Relaxed surfaces of GeAs2O7 (Pnn2)

Miller indices refer to the conventional cell with roughly a = 4.8 Å, b = 6.8 Å, c = 7.7 Å. A slab's termination, or an adsorbate's site, needn't be the most stable one. Unless it was free, the lattice is the bulk crystal's, which may come from another functional.

A (110) slab (12 As, 6 Ge and 42 O atoms), relaxed in r2SCAN+rVV10:
60
Lattice="7.8059 0 0 0 8.3207 0 0 0 26.7967" pbc="T T F"
O 3.605 4.11 6.913
O 7.176 7.387 7.226
O 1.27 3.287 8.314
As 2.797 4.068 8.286
As 6.7 8.179 8.527
O 7.202 1.501 8.606
O 4.994 8.222 8.887
O 2.655 5.661 9.056
O 3.641 2.902 9.44
O 2.601 0.082 9.464
Ge 3.852 6.94 9.494
O 5.226 5.638 9.561
Ge 0.106 2.772 9.652
O 7.674 4.577 9.895
O 7.316 7.374 10.048
As 2.902 1.568 10.244
As 6.662 5.812 10.424
O 1.359 2.08 10.762
O 6.571 2.343 10.93
O 3.859 6.924 11.289
O 3.924 1.354 11.551
O 6.449 5.823 12.097
O 1.334 6.001 12.13
As 2.783 6.743 12.545
As 6.724 2.585 12.582
O 0.057 3.774 12.813
Ge 3.885 1.326 13.398
O 7.599 1.326 13.398
O 5.253 2.684 13.381
O 2.631 2.773 13.418
O 3.651 5.486 13.398
Ge 7.769 5.486 13.398
O 2.631 8.199 13.378
O 5.253 8.288 13.416
O 0.057 7.198 13.984
As 6.724 0.066 14.215
As 2.783 4.229 14.251
O 1.334 4.971 14.667
O 6.449 5.149 14.699
O 3.924 1.297 15.245
O 3.859 4.048 15.508
O 6.571 0.309 15.867
O 1.359 0.572 16.035
As 6.662 5.16 16.373
As 2.902 1.084 16.553
O 7.316 3.598 16.749
O 7.674 6.395 16.902
Ge 0.106 8.2 17.144
O 5.226 5.334 17.235
O 2.601 2.569 17.333
Ge 3.852 4.032 17.302
O 3.641 8.07 17.356
O 2.655 5.311 17.741
O 4.994 2.75 17.91
O 7.202 1.15 18.191
As 6.7 2.793 18.269
As 2.797 6.904 18.511
O 1.27 7.685 18.483
O 7.176 3.585 19.57
O 3.605 6.862 19.884

A (110) slab (20 As, 10 Ge and 70 O atoms), relaxed in r2SCAN+rVV10 with the first 34 atoms held:
100
Lattice="7.8059 0 0 0 8.3207 0 0 0 34.6197" pbc="T T F"
O 5.215 8.296 13.486
O 7.759 7.183 14.037
As 2.781 4.233 14.245
As 6.683 0.103 14.288
O 1.312 4.944 14.638
O 6.505 4.988 14.773
O 3.856 1.349 15.211
O 3.856 4.046 15.497
O 6.505 0.406 15.935
O 1.312 0.45 16.07
As 6.683 5.292 16.42
As 2.781 1.162 16.463
O 7.759 6.533 16.671
O 5.215 5.419 17.223
O 2.602 2.607 17.31
Ge 3.851 4.069 17.31
O 7.559 4.069 17.31
O 2.602 5.531 17.31
O 3.656 8.229 17.31
Ge 7.754 8.229 17.31
O 5.215 2.719 17.397
O 7.759 1.605 17.949
As 6.683 2.846 18.2
As 2.781 6.976 18.156
O 1.312 7.687 18.549
O 6.505 7.731 18.684
O 3.856 4.092 19.123
O 3.856 6.789 19.409
O 6.505 3.149 19.847
O 1.312 3.193 19.982
As 6.683 8.035 20.331
As 2.781 3.905 20.375
O 7.759 0.955 20.582
O 5.215 8.162 21.134
O 3.564 4.12 6.898
O 7.178 7.346 7.252
O 1.245 3.288 8.321
As 2.772 4.068 8.28
As 6.698 8.151 8.543
O 7.208 1.472 8.609
O 4.989 8.204 8.89
O 2.637 5.653 9.063
O 2.593 0.076 9.446
O 3.632 2.894 9.416
Ge 3.838 6.93 9.497
O 5.203 5.622 9.584
Ge 0.096 2.75 9.661
O 7.64 4.551 9.922
O 7.299 7.352 10.074
As 2.901 1.56 10.226
As 6.636 5.794 10.452
O 1.364 2.068 10.76
O 6.581 2.277 10.94
O 3.827 6.927 11.291
O 3.931 1.342 11.528
O 6.411 5.812 12.127
O 1.288 6.038 12.148
As 2.75 6.761 12.549
As 6.718 2.575 12.584
O 0.041 3.779 12.769
Ge 3.866 1.342 13.371
O 5.236 2.692 13.357
O 2.628 2.801 13.37
O 3.629 5.521 13.412
Ge 7.747 5.478 13.414
O 2.593 8.231 13.357
O 7.579 1.345 13.467
O 3.629 2.617 21.207
Ge 7.747 2.659 21.206
O 2.628 5.336 21.25
Ge 3.866 6.796 21.249
O 7.579 6.792 21.153
O 5.236 5.445 21.263
O 2.593 8.228 21.263
O 0.041 4.358 21.85
As 6.718 5.562 22.036
As 2.75 1.376 22.07
O 1.288 2.099 22.471
O 6.411 2.325 22.493
O 3.931 6.795 23.091
O 3.827 1.211 23.328
O 6.581 5.861 23.68
O 1.364 6.069 23.859
As 6.636 2.343 24.168
As 2.901 6.578 24.394
O 7.299 0.785 24.546
O 7.64 3.586 24.698
O 5.203 2.515 25.036
Ge 0.096 5.387 24.958
Ge 3.838 1.207 25.122
O 3.632 5.243 25.203
O 2.593 8.062 25.174
O 2.637 2.484 25.556
O 4.989 8.254 25.73
O 7.208 6.665 26.011
As 6.698 8.307 26.077
As 2.772 4.069 26.34
O 1.245 4.85 26.299
O 7.178 0.791 27.368
O 3.564 4.017 27.722
